Relaxed crystal structures

Ti5As3 (P63/mcm), relaxed in r2SCAN:
{"group": "P6_3/mcm", "cell": {"a": 7.53, "c": 5.168}, "sites": [["Ti", "4d", "1/3", "2/3", 0], ["Ti", "6g", 0.2586, 0, 0.25], ["As", "6g", 0.6175, 0, 0.25]]}

Ti5Pb3 (Cmcm), relaxed in r2SCAN:
{"group": "Cmcm", "cell": {"a": 14.023, "b": 8.262, "c": 5.529}, "sites": [["Ti", "4c", 0, 0.2479, 0.25], ["Ti", "8e", 0.167, 0, 0], ["Ti", "8g", 0.1175, 0.6156, 0.25], ["Pb", "4c", 0, 0.8875, 0.25], ["Pb", "8g", 0.1957, 0.3038, 0.25]]}
